Relaxed structures: amorphous Ni57Ta43

A learned potential made each cell by melting and quenching, and DFT then relaxed it at 0 K.

A cell of the glass, with its volume free (Ni56Ta42), relaxed in r2SCAN:
98
Lattice="11.0424 0 0 0 11.0424 0 0 0 11.0424" pbc="T T T"
Ta 5.71 3.639 0.153
Ta 9.259 10.153 0.388
Ni 0.531 6.295 0.489
Ni 2.661 7.132 0.478
Ta 3.263 0.578 0.6
Ta 6.992 7.905 0.633
Ni 0.663 0.196 0.663
Ni 8.633 3.573 0.924
Ta 7.653 1.349 1.325
Ni 3.034 2.872 1.363
Ta 5.63 10.233 1.602
Ta 0.562 2.818 1.716
Ta 9.469 7.428 1.724
Ni 2.387 9.443 1.705
Ni 6.092 5.762 1.772
Ni 5.065 1.767 2.029
Ni 1.985 5.156 2.167
Ni 10.55 5.115 2.274
Ta 4.278 7.541 2.272
Ni 8.216 5.364 2.366
Ni 9.992 0.896 2.464
Ni 10.935 9.673 2.483
Ni 6.71 3.376 2.575
Ta 4.304 4.512 2.76
Ta 8.022 9.8 2.827
Ta 0.898 7.344 2.869
Ta 1.602 0.576 3.022
Ta 9.219 3.287 3.389
Ni 7.333 7.37 3.38
Ni 4.028 11.035 3.381
Ni 6.425 0.486 3.767
Ni 2.486 2.968 3.762
Ni 5.558 9.079 3.934
Ni 2.761 6.445 4.257
Ta 2.588 9.227 4.282
Ta 0.79 4.693 4.411
Ni 0.248 2.091 4.466
Ta 4.853 2.191 4.527
Ta 6.805 4.909 4.55
Ni 5.184 6.714 4.463
Ta 9.738 8.785 4.597
Ta 9.426 6.079 4.66
Ni 7.383 2.415 4.791
Ta 9.249 0.699 4.905
Ni 0.481 10.41 5.027
Ni 2.606 0.866 5.339
Ni 7.43 10.142 5.359
Ta 4.081 4.643 5.588
Ta 0.758 7.556 5.928
Ta 7.081 7.8 5.938
Ta 4.805 10.341 5.94
Ta 9.315 3.41 6.283
Ta 3.683 7.655 6.264
Ta 1.698 3.027 6.44
Ni 0.287 0.989 6.693
Ni 6.277 3.614 6.714
Ni 2.111 5.57 6.668
Ni 7.9 5.469 6.8
Ta 6.84 1.173 6.91
Ni 4.261 1.975 6.921
Ni 10.858 5.215 6.856
Ni 9.56 9.942 6.852
Ta 2.059 10.153 7.101
Ni 5.581 6.098 7.187
Ni 9.533 7.359 7.162
Ni 9.133 1.227 7.526
Ni 7.163 9.928 7.739
Ni 2.18 1.529 8.271
Ta 4.225 4.102 8.328
Ta 5.272 8.502 8.3
Ni 0.142 8.896 8.307
Ni 10.758 2.815 8.437
Ni 3.397 6.362 8.57
Ta 4.428 0.152 8.733
Ni 1.599 4.211 8.717
Ni 9.336 5.167 8.686
Ta 0.785 6.56 8.847
Ta 7.634 7.09 8.844
Ni 2.489 8.456 8.826
Ni 5.885 2.325 8.874
Ni 6.691 4.725 8.874
Ta 10.803 0.297 9.128
Ni 8.94 9.263 9.135
Ta 8.284 2.909 9.396
Ni 8.02 0.5 9.598
Ni 2.06 10.611 9.716
Ni 3.721 2.38 10.023
Ni 6.57 9.774 10.105
Ni 9.714 7.247 10.24
Ni 1.307 2.26 10.411
Ta 5.098 6.317 10.387
Ta 10.588 4.353 10.594
Ta 4.036 9.023 10.746
Ni 5.72 0.986 10.796
Ta 2.708 4.718 10.848
Ni 7.827 5.537 10.874
Ni 9.911 1.73 10.996
Ta 0.673 8.768 10.971

A cell of the glass, with its volume free (Ni58Ta44), relaxed in r2SCAN:
102
Lattice="11.1996 0 0 0 11.1996 0 0 0 11.1996" pbc="T T T"
Ni 2.282 7.762 0.125
Ni 3.41 1.26 0.186
Ni 9.375 6.632 0.161
Ta 0.726 1.299 0.272
Ni 3.293 3.875 0.758
Ta 6.98 6.138 0.774
Ni 9.548 8.927 0.797
Ni 3.134 10.028 0.784
Ni 5.537 10.856 0.797
Ta 4.157 6.38 0.963
Ta 0.681 9.677 0.981
Ni 9.728 0.049 1.121
Ni 0.852 3.567 1.134
Ni 7.477 3.379 1.232
Ni 9.907 2.422 1.554
Ni 0.2 7.29 1.638
Ni 5.042 2.049 1.698
Ta 7.251 9.177 1.673
Ta 9.871 4.879 1.795
Ta 7.516 0.992 2.094
Ni 4.85 8.789 2.066
Ta 2.409 2.361 2.579
Ta 2.222 5.447 2.579
Ni 1.725 11.17 2.572
Ta 5.234 4.217 2.697
Ta 9.024 7.43 2.837
Ni 7.663 5.073 2.935
Ta 4.216 11.119 2.902
Ta 2.463 8.343 2.997
Ta 10.657 0.739 3.346
Ni 11.112 9.222 3.328
Ni 8.864 10.065 3.286
Ni 0.131 3.461 3.395
Ta 6.153 7.005 3.383
Ta 8.649 3.028 3.805
Ni 6.347 10.298 3.799
Ni 6.146 1.907 3.995
Ta 0.131 6.455 4.045
Ni 3.898 2.419 4.435
Ni 4.248 5.933 4.379
Ni 1.318 1.777 4.892
Ni 6.489 4.295 4.941
Ta 8.054 0.51 5.047
Ta 2.27 10.666 4.971
Ta 2.036 4.256 5.06
Ta 4.516 8.715 5.109
Ta 8.603 5.667 5.228
Ni 2.355 6.902 5.176
Ta 7.623 8.638 5.15
Ni 4.665 0.331 5.307
Ni 9.913 7.908 5.446
Ni 0.883 8.679 5.405
Ni 10.498 4.134 5.48
Ni 10.212 10.399 5.498
Ni 10.237 1.775 5.671
Ni 6.144 6.606 5.935
Ni 4.458 4.227 6.014
Ni 8.1 3.015 6.252
Ni 6.328 10.493 6.5
Ta 5.885 2.119 6.671
Ta 0.377 5.991 6.814
Ta 3.075 2.022 6.887
Ni 0.735 2.879 6.993
Ni 2.382 8.567 7.109
Ta 0.712 0.134 7.166
Ta 3.868 6.408 7.298
Ni 8.382 7.134 7.273
Ni 8.479 9.646 7.322
Ni 2.492 4.458 7.532
Ta 3.873 10.459 7.494
Ta 8.95 0.815 7.714
Ta 10.857 8.697 7.701
Ta 6.835 5.041 7.785
Ta 6.121 8.274 7.807
Ta 9.599 3.62 8.049
Ni 4.678 3.894 8.37
Ni 7.028 2.61 8.819
Ni 1.515 6.956 8.845
Ni 0.651 4.496 8.884
Ta 9.908 6.162 9.036
Ta 6.526 11.069 8.966
Ni 4.608 1.602 9.067
Ni 0.001 1.915 9.074
Ni 2.241 0.715 9.151
Ni 3.783 8.088 9.162
Ni 5.241 6.178 9.517
Ta 1.837 9.511 9.505
Ni 7.451 6.69 9.586
Ta 8.505 8.732 9.7
Ta 2.49 3.061 9.781
Ni 3.111 5.438 9.847
Ta 10.491 10.745 9.776
Ni 4.218 10.581 9.925
Ni 8.136 4.454 10.205
Ni 11.095 8.065 10.32
Ta 8.8 1.877 10.567
Ni 10.428 3.753 10.625
Ta 5.477 3.876 10.718
Ta 5.591 8.565 10.701
Ni 6.355 1.572 10.936
Ni 7.853 10.686 10.985
Ta 0.965 5.663 11.094

A cell of the glass, with its volume free (Ni56Ta42), relaxed in r2SCAN:
98
Lattice="11.0555 0 0 0 11.0555 0 0 0 11.0555" pbc="T T T"
Ni 9.085 3.501 0.132
Ni 4.374 4.062 0.271
Ta 8.061 6.248 0.301
Ta 9.966 0.454 0.365
Ta 8.968 8.818 0.642
Ni 4.244 8.89 0.725
Ni 0.553 9.553 0.933
Ta 6.528 10.484 0.864
Ni 1.627 1.216 0.96
Ta 2.138 7.411 1.186
Ta 10.687 5.114 1.307
Ta 7.583 2.114 1.567
Ta 2.024 3.638 1.781
Ta 4.501 1.791 1.872
Ni 10.602 2.461 1.881
Ta 6.177 4.705 2.048
Ni 3.697 5.528 2.002
Ni 10.886 7.438 2.056
Ta 6.056 7.589 2.061
Ta 2.699 10.293 2.217
Ni 8.622 4.223 2.504
Ni 8.929 0.273 2.601
Ni 8.619 6.891 2.56
Ni 0.35 0.316 2.893
Ni 5.031 9.848 2.859
Ni 3.706 7.756 3.111
Ni 7.585 9.326 3.074
Ni 6.589 0.502 3.183
Ni 2.412 1.596 3.299
Ni 1.536 6.022 3.262
Ta 10.068 9.243 3.315
Ni 1.375 8.591 3.538
Ni 4.058 3.461 3.715
Ni 10.874 4.162 3.694
Ni 6.5 2.799 3.858
Ta 9.231 2.246 4.123
Ta 4.818 5.849 4.293
Ni 7.297 6.945 4.363
Ta 10.313 6.478 4.49
Ta 4.588 0.613 4.591
Ni 0.508 2.084 4.814
Ni 3.404 9.307 4.833
Ta 7.8 4.721 4.915
Ta 1.965 4.172 5.011
Ta 5.938 8.761 5.039
Ta 1.608 10.865 5.135
Ni 10.174 10.873 5.053
Ni 8.643 8.736 5.293
Ta 7.751 0.055 5.358
Ni 2.88 1.99 5.595
Ta 1.921 7.063 5.564
Ni 0.019 8.7 5.76
Ta 5.277 3.355 6.045
Ni 7.644 2.476 6.207
Ta 10.202 4.232 6.347
Ni 4.202 7.549 6.277
Ni 3.602 5.344 6.507
Ni 6.066 6.062 6.463
Ni 9.878 1.526 6.569
Ni 5.857 0.87 6.67
Ta 8.453 6.864 6.941
Ni 4.726 9.841 6.934
Ni 7.22 9.447 7.277
Ni 0.538 10.634 7.386
Ta 0.973 2.059 7.549
Ta 2.413 9.091 7.516
Ni 9.51 9.601 7.466
Ni 3.321 3.191 7.6
Ni 7.501 4.492 7.572
Ni 7.971 0.631 7.825
Ta 3.375 0.687 7.772
Ta 1.433 4.874 7.836
Ta 0.141 7.449 8.021
Ta 5.67 7.909 8.21
Ni 6.129 2.469 8.383
Ta 8.933 2.793 8.5
Ni 3.076 6.849 8.511
Ta 4.834 4.894 8.59
Ni 10.178 0.675 8.973
Ni 7.045 6.172 9.104
Ta 5.903 10.957 9.123
Ni 8.819 7.825 9.241
Ta 9.953 5.295 9.307
Ni 4.049 9.228 9.459
Ni 10.662 9.419 9.67
Ni 8.259 10.121 9.663
Ta 1.555 10.979 9.84
Ta 3.1 2.499 10.034
Ni 1.801 8.38 9.982
Ni 7.87 1.391 10.225
Ta 0.325 2.906 10.391
Ta 6.8 3.949 10.362
Ta 1.905 5.328 10.446
Ni 6.568 8.384 10.543
Ni 10.854 7.22 10.728
Ni 5.57 1.853 10.754
Ta 4.769 6.533 10.811
Ni 3.841 0.163 11.017

A cell of the glass, with its volume free (Ni58Ta44), relaxed in r2SCAN:
102
Lattice="11.2142 0 0 0 11.2142 0 0 0 11.2142" pbc="T T T"
Ni 0.232 10.318 0.042
Ta 7.773 1.893 0.082
Ni 4.575 5.573 0.096
Ta 0.431 7.626 0.221
Ta 6.165 7.562 0.179
Ni 9.378 3.788 0.447
Ni 9.253 6.359 0.366
Ta 8.504 9.005 0.453
Ni 3.329 7.754 0.797
Ta 4.151 1.024 1.204
Ni 0.428 3.522 1.336
Ta 2.354 9.903 1.434
Ta 2.259 5.492 1.532
Ni 7.941 11.153 1.705
Ta 1.202 1.222 1.875
Ta 5.452 9.47 1.909
Ni 7.345 3.712 1.962
Ni 11.111 5.923 1.973
Ta 4.873 4.037 2.071
Ni 9.709 7.82 2.216
Ta 10.31 10.423 2.206
Ta 9.596 2.13 2.366
Ni 2.639 3.131 2.359
Ni 6.33 1.524 2.488
Ta 7.339 6.654 2.681
Ni 0.696 8.36 2.737
Ni 9.373 4.63 2.819
Ta 4.493 6.712 2.897
Ni 7.931 9.131 3.152
Ni 3.088 8.665 3.462
Ta 0.649 3.945 3.745
Ni 4.361 2.373 3.831
Ni 1.632 6.414 3.802
Ni 1.321 10.534 3.827
Ta 3.868 11.132 3.774
Ni 8.581 0.316 3.888
Ni 6.358 10.699 3.885
Ni 7.975 2.882 4.107
Ni 2.103 1.76 4.283
Ni 5.951 4.181 4.257
Ta 10.225 6.603 4.35
Ni 10.048 9.252 4.462
Ta 10.935 1.084 4.616
Ta 3.303 4.633 4.613
Ni 7.991 5.222 4.707
Ta 5.519 8.54 4.766
Ta 6.239 1.52 5.135
Ni 8.01 7.62 5.164
Ni 3.353 7.164 5.344
Ta 1.165 8.501 5.279
Ta 9.904 3.707 5.466
Ni 3.164 9.772 5.759
Ni 8.696 1.429 5.931
Ta 7.943 9.99 5.896
Ni 3.716 1.245 6.021
Ta 5.849 5.993 6.016
Ni 1.438 0.341 6.276
Ni 4.627 3.438 6.346
Ta 0.834 5.671 6.306
Ni 5.466 10.554 6.292
Ta 1.652 2.909 6.473
Ni 10.302 10.729 6.545
Ta 7.343 3.575 6.769
Ta 9.028 5.859 6.982
Ni 3.463 5.614 7.126
Ta 10.253 8.213 7.054
Ni 10.688 1.869 7.192
Ni 7.011 7.909 7.328
Ta 4.159 8.175 7.538
Ni 5.658 1.594 7.591
Ni 1.792 7.41 7.725
Ni 1.241 9.667 7.667
Ni 10.84 4.137 7.893
Ta 3.531 10.939 7.976
Ta 8.086 0.973 8.213
Ni 8.748 9.788 8.34
Ni 3.217 2.229 8.38
Ni 6.958 5.504 8.351
Ni 2.011 4.435 8.603
Ta 6.312 9.868 8.746
Ta 4.812 4.237 8.777
Ta 10.968 0.083 8.893
Ni 10.993 6.528 8.902
Ni 0.875 2.4 9.163
Ni 7.06 3.143 9.213
Ni 5.336 6.905 9.193
Ni 9.577 2.507 9.381
Ni 9.092 4.894 9.442
Ta 8.4 7.373 9.358
Ni 10.502 8.869 9.623
Ni 1.9 8.944 9.825
Ta 5.109 1.215 9.855
Ta 2.741 6.41 9.882
Ta 2.218 0.529 10.371
Ta 4.187 9.665 10.44
Ta 0.242 4.703 10.468
Ni 9.072 11.132 10.536
Ta 2.84 3.32 10.904
Ni 5.507 3.215 11.136
Ta 7.181 5.026 11.05
Ni 6.497 10.769 11.112
Ni 10.813 1.606 11.189

A cell of the glass, with its volume free (Ni56Ta42), relaxed in r2SCAN:
98
Lattice="11.0624 0 0 0 11.0624 0 0 0 11.0624" pbc="T T T"
Ta 7.787 5.041 0
Ni 5.711 3.488 0.134
Ni 5.936 1.042 0.208
Ni 2.975 6.806 0.271
Ta 7.045 7.768 0.324
Ni 2.333 9.318 0.433
Ni 1.683 0.597 0.452
Ni 7.997 2.19 0.712
Ni 9.755 6.127 0.928
Ni 5.585 9.949 1.038
Ta 11.037 10.072 1.171
Ta 1.047 5.508 1.369
Ni 9.452 8.288 1.404
Ta 8.012 10.662 1.378
Ta 1.299 2.729 1.518
Ta 5.093 5.627 1.625
Ni 10.199 1.258 1.909
Ta 9.64 3.766 1.894
Ni 1.134 7.866 1.871
Ta 4.126 8.239 1.921
Ta 3.569 0.589 2.05
Ni 4.399 2.93 2.086
Ni 6.132 1.044 2.652
Ta 6.777 3.493 2.698
Ta 7.601 6.141 2.775
Ni 6.39 8.322 2.844
Ni 2.907 4.436 2.931
Ni 1.109 0.327 3.033
Ni 8.424 1.694 3.253
Ni 2.58 9.41 3.335
Ni 4.926 10.228 3.382
Ta 10.213 6.339 3.516
Ni 8.724 8.474 3.524
Ni 9.695 10.714 3.583
Ni 0.586 4.296 3.667
Ta 2.398 6.758 3.697
Ta 0.259 8.975 3.842
Ni 2.313 2.273 3.902
Ni 9.108 4.028 4.29
Ta 10.79 1.984 4.358
Ta 4.879 5.62 4.373
Ta 7.25 10.263 4.386
Ta 4.745 2.545 4.637
Ni 7.065 1.918 5.038
Ta 4.598 8.462 4.995
Ta 2.802 0.077 5.091
Ni 7.249 7.387 5.067
Ni 0.66 6.409 5.402
Ta 2.309 4.245 5.486
Ni 5.235 0.099 5.584
Ni 0.318 10.854 5.628
Ni 9.025 0.458 5.729
Ta 7.006 4.729 5.673
Ta 9.571 8.498 5.901
Ni 9.273 5.887 5.953
Ni 10.953 4.149 6.122
Ta 1.666 8.657 6.226
Ni 3.047 6.625 6.276
Ni 1.215 2.019 6.551
Ni 5.502 6.76 6.637
Ta 8.81 2.852 6.657
Ni 4.424 4.472 6.693
Ni 6.526 9.086 6.73
Ni 6.096 2.871 7.126
Ta 6.973 0.543 7.246
Ta 3.673 1.859 7.245
Ta 4.22 9.579 7.524
Ni 1.897 10.925 7.635
Ta 10.413 0.429 7.84
Ta 0.083 6.183 7.752
Ta 7.99 7.082 7.794
Ni 8.548 9.826 7.809
Ni 2.016 4.14 8.08
Ni 10.785 8.653 8.146
Ni 10.726 2.989 8.213
Ni 6.424 5.064 8.281
Ni 8.932 4.754 8.39
Ta 3.849 6.148 8.562
Ni 5.91 7.668 8.785
Ni 5.379 1.201 8.967
Ni 4.529 3.559 8.988
Ta 2.105 8.416 9.082
Ta 7.326 2.925 9.303
Ta 1.69 1.995 9.363
Ni 8.062 0.623 9.647
Ni 1.455 5.976 9.719
Ni 9.543 6.756 9.732
Ta 6.397 9.933 9.718
Ni 0.644 10.402 9.766
Ta 3.578 10.825 9.956
Ta 9.268 9.315 10.074
Ta 10.891 4.206 10.271
Ni 5.446 5.901 10.357
Ni 4.398 8.431 10.366
Ta 10.162 1.437 10.603
Ni 0.313 7.913 10.695
Ta 3.059 4.316 10.845
Ni 3.721 1.993 10.992

A cell of the glass, with its volume free (Ni58Ta44), relaxed in r2SCAN:
102
Lattice="11.2119 0 0 0 11.2119 0 0 0 11.2119" pbc="T T T"
Ni 1.671 7.272 0.436
Ni 7.268 0.014 0.506
Ni 5.025 3.46 0.51
Ni 5.22 5.936 0.542
Ta 7.792 2.833 0.657
Ni 10.124 4.609 0.773
Ta 2.978 2.148 1.219
Ta 5.89 8.452 1.219
Ni 4.859 10.866 1.203
Ni 8.358 8.352 1.279
Ta 10.686 7.238 1.387
Ni 2.974 9.442 1.423
Ta 7.817 5.826 1.471
Ta 10.905 2.173 1.606
Ni 1.262 0.117 1.682
Ta 9.823 10.357 1.746
Ni 5.866 1.609 1.858
Ta 1.178 4.764 2.201
Ta 3.31 7.085 2.171
Ni 8.517 1.155 2.348
Ni 3.787 4.499 2.333
Ni 0.926 8.871 2.374
Ni 6.245 3.961 2.494
Ni 7.27 10.19 2.577
Ni 8.902 3.546 2.801
Ni 5.526 6.176 2.861
Ni 9.988 5.639 3.092
Ni 4.933 9.274 3.243
Ta 3.218 0.036 3.372
Ni 7.085 7.896 3.374
Ni 1.297 1.797 3.571
Ni 4.357 2.322 3.639
Ta 9.511 8.106 3.701
Ni 5.689 0.173 3.842
Ni 2.82 8.742 4.034
Ta 7.035 2.253 4.104
Ta 0.373 10.383 4.128
Ni 2.395 3.726 4.211
Ni 11.165 4.023 4.337
Ta 0.874 7.077 4.304
Ta 7.45 5.425 4.396
Ni 3.079 6.156 4.424
Ta 10.084 1.719 4.467
Ta 8.65 10.565 4.602
Ta 4.723 4.514 4.854
Ta 5.19 7.584 5.022
Ni 8.856 3.575 5.395
Ta 9.914 5.942 5.732
Ni 6.495 10.08 5.811
Ni 1.785 0.229 5.887
Ni 5.456 1.196 5.9
Ta 7.85 7.903 5.879
Ni 1.616 8.92 5.96
Ta 4.004 10.178 6.037
Ni 0.781 2.527 6.054
Ta 3.261 2.239 6.192
Ni 6.397 3.475 6.251
Ta 1.573 4.896 6.265
Ni 10.532 0.168 6.431
Ta 10.425 8.824 6.37
Ta 7.88 1.157 6.836
Ta 3.295 7.276 7.029
Ta 6.119 5.956 7.105
Ni 0.613 7.013 7.37
Ni 10.081 2.409 7.455
Ni 4.087 4.372 7.484
Ni 8.431 9.945 7.463
Ta 8.252 4.235 7.65
Ni 10.533 4.941 7.942
Ta 6.072 8.618 7.936
Ni 5.789 11.081 7.944
Ni 3.576 0.615 8.075
Ni 1.142 1.256 8.123
Ni 5.468 2.326 8.092
Ta 1.498 10.008 8.095
Ta 8.867 7.067 8.291
Ni 1.116 3.547 8.42
Ni 3.835 9.505 8.584
Ni 2.368 5.547 8.659
Ta 10.183 0.144 8.86
Ni 4.585 6.259 9.145
Ni 10.651 8.64 9.054
Ni 7.628 0.179 9.298
Ni 7.927 2.446 9.29
Ni 1.865 7.839 9.297
Ta 3.12 2.652 9.462
Ta 5.962 4.204 9.62
Ta 10.287 3.042 9.907
Ta 0.245 5.977 9.944
Ni 8.453 4.785 10.148
Ta 6.779 7.045 10.177
Ni 5.746 9.868 10.208
Ta 8.472 9.367 10.265
Ta 5.485 1.272 10.413
Ni 0.754 1.099 10.637
Ta 3.864 8.127 10.601
Ta 3.041 11.074 10.565
Ni 9.318 6.924 10.707
Ta 3.045 5.138 11.05
Ta 0.622 9.67 11.047
Ni 9.424 0.873 11.083
Ni 1.139 3.563 11.086
